Relaxed structures: amorphous Ni46Fe29Zr16Mo9

A learned potential made each cell by melting and quenching, and DFT then relaxed it at 0 K.

A cell of the glass, with its volume free (29 Fe, 9 Mo, 46 Ni and 16 Zr atoms), relaxed in r2SCAN:
100
Lattice="10.9867 0 0 0 10.9867 0 0 0 10.9867" pbc="T T T"
Ni 10.386 1.152 0.058
Mo 4.03 1.548 0.249
Fe 0.969 4.917 0.213
Fe 5.705 3.657 0.339
Ni 0.439 9.959 0.304
Ni 6.403 1.091 0.578
Fe 8.4 6.933 0.63
Ni 3.239 9.978 0.769
Ni 2.743 3.498 0.98
Fe 1.844 0.914 1.1
Ni 10.619 7.682 1.339
Mo 5.59 9.832 1.275
Zr 8.776 9.836 1.37
Fe 0.317 2.801 1.505
Ni 3.863 7.646 1.457
Zr 8.435 2.385 1.61
Fe 9.935 5.128 1.649
Ni 1.825 6.458 1.721
Fe 4.239 5.108 2.081
Fe 7.057 5.176 2.11
Fe 6.528 7.663 2.051
Fe 10.786 0.467 2.37
Ni 5.864 2.74 2.422
Zr 1.543 9.047 2.549
Fe 4.121 0.555 2.878
Fe 8.826 7.154 2.898
Ni 6.658 0.54 3.021
Ni 3.652 2.897 3.118
Zr 1.396 4.49 3.281
Fe 4.409 9.077 3.312
Fe 1.739 1.564 3.416
Ni 0.201 6.752 3.524
Ni 10.064 9.164 3.625
Fe 10.36 2.598 3.674
Fe 8.871 4.719 3.7
Fe 5.004 6.798 3.668
Fe 8.99 0.438 3.87
Ni 2.677 6.885 3.903
Ni 7.756 2.599 4.223
Zr 7.23 9.141 4.163
Fe 7.181 6.48 4.52
Ni 2.517 10.292 4.466
Zr 5.863 4.298 4.557
Ni 5.317 1.827 4.752
Mo 0.207 0.2 5.049
Fe 3.273 3.851 5.166
Fe 4.987 10.405 5.174
Mo 9.585 7.102 5.319
Fe 0.81 8.415 5.296
Ni 10.496 4.673 5.374
Fe 7.271 0.667 5.533
Ni 1.098 2.863 5.504
Fe 3.199 8.391 5.637
Fe 4.169 6.013 5.858
Ni 5.5 7.96 5.852
Ni 8.199 4.802 5.952
Zr 3.052 1.117 6.077
Mo 9.342 9.791 6.142
Zr 9.589 2.259 6.292
Zr 1.561 5.775 6.26
Mo 7.798 7.531 6.863
Ni 6.649 9.789 6.851
Ni 1.439 9.964 6.942
Ni 6.169 5.728 7.027
Ni 5.41 0.95 7.133
Mo 7.039 2.897 7.09
Mo 4.691 3.512 7.287
Ni 0.961 1.393 7.516
Ni 2.323 3.529 7.484
Ni 4.161 9.593 7.456
Ni 7.993 0.581 7.841
Ni 10.95 4.072 7.875
Ni 2.395 7.854 7.921
Zr 10.557 7.385 7.957
Mo 8.707 4.651 8.337
Fe 3.995 6.122 8.44
Ni 5.818 7.916 8.421
Ni 8.204 9.211 8.585
Ni 3.486 1.609 8.651
Zr 10.419 10.589 8.672
Ni 9.755 2.064 8.814
Ni 1.656 5.494 8.952
Ni 6.219 4.586 9.076
Ni 7.941 6.787 9.229
Zr 2.456 10.469 9.32
Zr 5.846 10.621 9.303
Ni 5.58 2.247 9.351
Ni 3.727 3.87 9.635
Fe 7.768 2.534 9.818
Zr 1.318 2.578 9.765
Fe 4.169 8.426 10.05
Ni 8.314 0.193 10.247
Ni 10.157 6.004 10.183
Ni 9.725 8.458 10.207
Zr 1.498 7.698 10.435
Ni 10.006 3.603 10.576
Ni 7.066 8.705 10.637
Fe 7.958 4.737 10.844
Zr 5.735 6.443 10.838
Ni 3.266 5.767 10.895

A cell of the glass, with its volume free (29 Fe, 9 Mo, 46 Ni and 16 Zr atoms), relaxed in r2SCAN:
100
Lattice="10.9852 0 0 0 10.9852 0 0 0 10.9852" pbc="T T T"
Zr 2.442 8.686 0.024
Ni 3.382 4.478 0.08
Zr 5.149 2.474 0.212
Ni 5.742 10.83 0.309
Fe 9.189 8.314 0.386
Ni 3.426 10.97 0.355
Ni 0.968 0.442 0.554
Fe 7.703 1.115 0.901
Fe 7.862 3.566 0.995
Ni 3.968 6.661 0.976
Fe 6.696 7.537 1.073
Ni 5.809 4.94 1.162
Zr 1.251 5.935 1.246
Mo 9.963 2.134 1.254
Fe 9.771 10.495 1.271
Ni 1.183 3.183 1.396
Ni 0.449 8.746 1.799
Fe 4.648 9.067 1.819
Ni 2.805 1.549 2.102
Ni 9.75 4.643 2.137
Mo 9.387 7.21 2.434
Zr 7.309 9.83 2.4
Fe 4.896 0.439 2.535
Fe 2.499 10.233 2.454
Zr 3.562 4.174 2.602
Ni 2.62 7.838 2.626
Fe 7.491 5.574 2.718
Ni 0.343 0.609 2.871
Mo 5.189 6.884 3.069
Zr 6.812 2.722 3.193
Ni 8.813 0.841 3.361
Ni 1.147 4.643 3.381
Ni 9.665 9.506 3.445
Mo 10.334 2.942 3.811
Fe 0.743 7.098 3.817
Fe 7.504 7.662 4.061
Mo 1.705 2.183 4.245
Ni 4.285 2.197 4.16
Ni 5.565 9.286 4.167
Fe 9.807 5.583 4.263
Ni 5.28 4.727 4.373
Ni 3.027 6.088 4.487
Ni 3.515 10.861 4.627
Fe 3.412 8.472 4.676
Zr 0.878 9.825 4.671
Fe 6.042 0.554 4.801
Fe 9.654 7.856 5.175
Ni 10.438 0.944 5.276
Fe 8.146 2.07 5.381
Zr 7.521 5.205 5.511
Ni 5.409 7.09 5.548
Mo 0.822 5.129 5.669
Zr 8.286 10.159 5.683
Fe 5.926 2.803 5.896
Zr 3.384 3.845 6.035
Ni 9.668 3.721 6.11
Ni 0.824 7.678 6.278
Fe 1.687 1.061 6.421
Fe 5.025 9.486 6.43
Ni 9.701 6.12 6.678
Ni 7.591 7.824 6.691
Ni 2.507 9.669 6.667
Mo 4.171 0.908 6.841
Ni 6.831 0.895 7.138
Ni 10.952 10.068 7.088
Zr 3.29 6.993 7.163
Fe 0.887 3.225 7.282
Ni 5.559 5.084 7.254
Ni 7.676 3.266 7.6
Zr 9.682 1.447 7.688
Ni 5.623 7.645 7.949
Fe 0.9 5.871 8.056
Fe 7.675 5.837 8.198
Fe 5.298 2.857 8.298
Zr 9.792 8.021 8.334
Ni 8.488 10.209 8.285
Fe 2.758 2.389 8.424
Ni 3.396 4.644 8.462
Ni 1.396 8.375 8.521
Mo 9.898 4.507 8.553
Mo 6.065 9.997 8.625
Ni 3.726 9.307 8.716
Zr 1.63 0.044 8.991
Ni 4.435 0.741 9.332
Fe 7.119 1.215 9.459
Ni 7.407 7.915 9.488
Ni 6.882 4.007 9.703
Fe 1.452 4.261 9.723
Ni 0.263 2.255 9.788
Zr 5.232 5.969 9.824
Ni 2.509 6.463 9.8
Fe 8.838 2.718 10.017
Ni 9.677 0.433 10.107
Fe 0.077 6.882 10.219
Ni 0.011 9.403 10.365
Ni 5.167 8.569 10.494
Fe 7.807 9.955 10.609
Ni 2.575 2.171 10.734
Ni 10.474 4.287 10.95
Zr 8.456 5.85 10.854

A cell of the glass, with its volume free (29 Fe, 9 Mo, 46 Ni and 16 Zr atoms), relaxed in r2SCAN:
100
Lattice="10.9844 0 0 0 10.9844 0 0 0 10.9844" pbc="T T T"
Ni 5.817 1.672 0.118
Ni 6.367 4.991 0.056
Mo 7.919 0.506 0.174
Mo 10.524 5.181 0.286
Ni 0.823 7.207 0.491
Fe 2.352 4.773 0.651
Ni 3.72 0.531 0.884
Ni 0.571 2.997 0.927
Ni 9.411 7.529 0.936
Fe 4.664 3.58 0.961
Fe 5.834 10.206 1.046
Mo 2.187 9.462 1.077
Fe 1.206 0.802 1.224
Fe 4.514 6.13 1.23
Ni 8.28 5.318 1.465
Zr 6.909 7.42 1.649
Fe 9.642 1.424 1.703
Fe 4.315 8.52 1.661
Fe 8.411 9.679 1.68
Fe 7.311 3.055 2.003
Fe 2.339 6.791 2.208
Fe 2.758 2.406 2.422
Ni 9.752 3.794 2.401
Ni 0.221 8.636 2.39
Fe 5.34 1.782 2.539
Ni 6.046 5.039 2.614
Ni 7.453 0.65 2.714
Fe 1.154 4.593 2.728
Fe 10.458 6.325 2.7
Fe 3.609 4.623 3.034
Fe 9.9 10.646 3.199
Ni 8.954 8.134 3.39
Fe 6.686 9.502 3.41
Fe 1.311 10.761 3.385
Mo 0.456 2.258 3.477
Zr 4.075 10.636 3.595
Ni 2.415 8.659 3.659
Mo 8.234 5.403 3.986
Zr 4.765 7.1 4.02
Ni 6.399 3.405 4.279
Zr 8.651 2.195 4.396
Ni 10.498 4.534 4.568
Mo 1.407 6.5 4.558
Mo 4.144 2.449 4.717
Ni 0.072 9.005 4.724
Ni 6.269 0.853 4.894
Ni 2.027 4.033 5.012
Ni 7.293 7.55 5.003
Fe 2.073 1.459 5.098
Ni 9.946 6.889 5.156
Ni 10.647 0.552 5.325
Fe 4.458 4.754 5.351
Ni 5.764 9.473 5.576
Zr 8.693 9.713 5.684
Ni 1.799 10.261 5.732
Fe 6.629 5.384 5.87
Mo 3.464 8.602 6.017
Ni 4.123 0.356 6.321
Ni 8.747 4.155 6.429
Zr 0.096 2.906 6.519
Fe 2.878 6.16 6.456
Ni 8.503 1.193 6.723
Ni 0.32 5.446 6.679
Zr 6.218 2.832 6.818
Ni 5.56 7.328 6.762
Zr 0.698 8.051 7.035
Fe 6.457 0.1 7.198
Zr 8.563 6.747 7.327
Ni 2.161 1.3 7.478
Zr 3.136 3.599 7.598
Ni 5.068 5.287 7.809
Zr 0.088 0.072 7.933
Ni 7.249 8.926 7.862
Ni 4.928 9.425 7.893
Ni 2.62 9.921 7.973
Ni 9.613 8.97 8.322
Ni 9.386 2.421 8.413
Fe 3.415 7.543 8.364
Fe 7.279 4.621 8.59
Fe 9.885 4.731 8.691
Fe 8.519 10.893 8.864
Zr 4.271 0.918 9.037
Ni 7.037 1.739 8.973
Zr 1.443 5.795 9.086
Mo 0.83 2.935 9.439
Ni 5.269 3.364 9.396
Ni 10.307 7.176 9.552
Zr 5.761 7.424 9.619
Ni 1.439 8.682 9.575
Ni 6.247 10.37 9.664
Ni 1.848 0.232 10.008
Ni 4.026 5.234 9.989
Ni 3.864 9.482 10.145
Fe 8.269 6.205 10.166
Ni 10.372 1.174 10.32
Ni 8.025 8.763 10.281
Ni 2.902 2.559 10.737
Zr 8.649 3.268 10.69
Fe 3.062 7.309 10.796
Zr 10.495 9.695 10.965

A cell of the glass, with its volume free (29 Fe, 9 Mo, 46 Ni and 16 Zr atoms), relaxed in r2SCAN:
100
Lattice="10.9734 0 0 0 10.9734 0 0 0 10.9734" pbc="T T T"
Ni 5.186 1.135 0.275
Fe 10.638 6.841 0.703
Ni 9.787 2.389 0.789
Ni 6.037 8.236 0.859
Mo 7.413 1.114 1.119
Fe 3.835 4.545 1.066
Ni 1.778 5.732 1.099
Ni 0.687 0.848 1.151
Fe 1.264 3.195 1.227
Fe 8.631 5.622 1.191
Ni 3.856 7.375 1.231
Ni 5.878 3.384 1.408
Mo 10.856 9.305 1.496
Fe 7.897 9.753 1.458
Ni 2.422 10.112 1.535
Ni 5.394 10.318 1.838
Zr 3.287 1.705 1.896
Zr 6.08 5.889 2.205
Fe 9.468 0.414 2.332
Fe 8.292 3.469 2.383
Ni 7.954 7.701 2.457
Mo 1.8 7.985 2.59
Zr 10.717 4.865 2.803
Fe 5.774 1.639 2.931
Ni 10.565 2.332 3.063
Ni 3.492 5.937 3.062
Fe 10.171 7.381 3.084
Ni 2.244 4 3.155
Ni 5.356 8.218 3.288
Mo 0.99 0.121 3.554
Fe 4.576 3.796 3.598
Ni 8.35 5.607 3.746
Ni 9.441 9.456 3.772
Fe 8.147 1.733 3.918
Zr 3.771 10.304 3.947
Zr 7.057 10.418 3.92
Ni 6.807 3.789 4.179
Ni 1.321 6.176 4.291
Ni 5.339 5.942 4.656
Fe 3.383 7.594 4.662
Fe 3.318 2.122 4.752
Fe 1.027 2.873 4.802
Mo 0.835 8.881 4.754
Ni 9.609 3.802 4.925
Zr 7.279 7.636 5.058
Mo 9.958 0.612 5.228
Fe 5.658 1.719 5.23
Ni 3.043 4.93 5.41
Zr 10.024 6.609 5.74
Ni 5.31 9.217 5.691
Mo 1.598 0.512 5.901
Ni 5.18 4.001 6.022
Ni 7.382 5.222 6.012
Ni 8.947 9.392 6.193
Fe 0.813 4.696 6.318
Ni 2.881 9.212 6.42
Ni 4.19 0.391 6.527
Zr 7.996 2.674 6.508
Fe 1.761 7.076 6.496
Ni 10.705 2.525 6.788
Zr 4.553 6.937 6.969
Zr 6.826 10.864 7.24
Ni 9.476 4.731 7.427
Zr 2.814 2.761 7.539
Ni 9.318 0.691 7.645
Fe 5.528 2.443 7.641
Ni 6.902 8.35 7.574
Zr 0.214 9.411 7.572
Ni 2.635 5.318 7.955
Ni 9.212 7.374 8.013
Fe 7.155 6.143 8.145
Ni 4.77 9.439 8.094
Ni 0.686 0.966 8.293
Ni 5.026 4.861 8.338
Fe 2.667 10.694 8.292
Ni 0.546 3.897 8.57
Ni 2.61 8.126 8.606
Ni 8.643 9.565 8.595
Fe 7.254 3.904 8.685
Fe 4.765 0.74 8.983
Zr 0.527 6.403 9.029
Fe 9.467 2.755 9.079
Ni 7.215 1.565 9.39
Fe 5.517 7.59 9.513
Ni 8.926 5.434 9.699
Ni 10.551 8.64 9.954
Mo 4.891 3.181 10.057
Mo 3.575 6.236 10.096
Ni 0.575 2.191 10.185
Fe 2.347 3.945 10.177
Ni 6.625 10.229 10.186
Zr 9.509 0.135 10.348
Ni 2.803 1.367 10.255
Fe 1.243 10.367 10.259
Fe 6.293 5.471 10.476
Zr 8.159 7.826 10.492
Zr 3.974 9.63 10.617
Fe 10.674 4.44 10.888
Fe 7.819 3.552 10.961
Ni 1.763 8.011 10.959
